Relaxed structures: Pn-3m SiC2N4(100) on I4/mmm Ba2ZrO4(001)

2 cells of SiC2N4(100) on 5 of Ba2ZrO4(001), with [01-1] along [2-10]; the film is strained by −0.4% and −0.4% in the plane and −0.7% along its normal. The learned potential PET-MAD placed the film on the substrate, for up to three pairs of terminations. DFT then relaxed up to 6 Å on each side of the interface, with the rest of the substrate held and the rest of the film rigid, and the same atoms of each slab alone.

The strained slab of Pn-3m SiC2N4(100) alone (24 C, 48 N and 12 Si atoms), relaxed in r2SCAN+rVV10:
84
Lattice="4.1816 8.3632 0 -8.3632 4.1816 0 0 0 30.72" pbc="T T F"
N 0.391 6.612 6.523
N -7.274 3.801 6.901
C -0.703 6.031 6.904
N 2.842 7.94 6.917
C -4.338 12.159 6.937
N -1.699 5.491 7.227
Si 1.342 7.347 7.627
Si -6.079 4.461 7.792
N -4.624 3.745 7.897
N 0.66 8.696 8.461
C -3.623 3.724 8.613
N -6.318 5.874 8.62
C 0.981 2.289 8.82
N 1.929 6.308 8.9
N -4.149 9.676 8.926
C -5.295 10.083 8.947
N -0.016 2.903 9.014
C -0.435 8.848 8.955
N -2.697 3.611 9.34
N -1.495 9.065 9.483
Si -1.249 3.267 10.139
Si -2.99 9.414 10.122
N -1.494 1.865 11.047
N -0.725 4.583 11.027
N -3.585 8.137 11.047
N -2.816 10.855 11.027
C -2.144 1.117 11.742
C -6.326 3.211 11.734
C -0.054 5.302 11.734
C -4.235 7.39 11.742
N -5.665 3.936 12.444
N 0.608 6.027 12.444
N -4.9 6.66 12.442
N 1.372 8.751 12.442
Si -5.282 5.299 13.39
Si 0.99 7.389 13.39
N -3.912 4.921 14.334
N -6.653 5.674 14.326
N 2.361 7.012 14.334
N -0.381 7.765 14.326
C 0.986 2.161 15.03
C -3.181 4.264 15.04
C 3.091 6.355 15.04
C -1.105 8.434 15.03
N 0.261 2.823 15.74
N -2.469 3.587 15.746
N -1.83 9.095 15.74
N -4.56 9.859 15.746
Si -1.102 3.212 16.686
Si -3.193 9.484 16.686
N -1.494 1.865 17.642
N -0.725 4.583 17.623
N -3.585 8.137 17.642
N -2.816 10.855 17.623
C -2.144 1.117 18.337
C -6.326 3.211 18.329
C -0.054 5.302 18.329
C -4.235 7.39 18.337
N -5.665 3.936 19.039
N 0.608 6.027 19.039
N -4.9 6.66 19.037
N 1.372 8.751 19.037
Si -5.272 5.293 19.936
Si 1 7.384 19.936
N -3.912 4.927 20.882
N -6.583 5.685 20.934
N 2.361 7.018 20.882
N -0.311 7.776 20.934
C 0.679 1.72 21.328
C -1.412 7.993 21.328
C -3.355 4.1 21.547
C 2.918 6.191 21.547
N -0.452 2.01 21.659
N -2.543 8.283 21.659
N -2.774 3.303 22.247
N -4.864 9.575 22.247
Si -1.853 1.953 22.509
Si -3.943 8.225 22.509
N -4.442 6.985 23.415
N 1.831 9.076 23.415
C -5.693 6.894 23.797
C 0.58 8.985 23.797
N -6.811 6.741 24.122
N -0.538 8.832 24.122
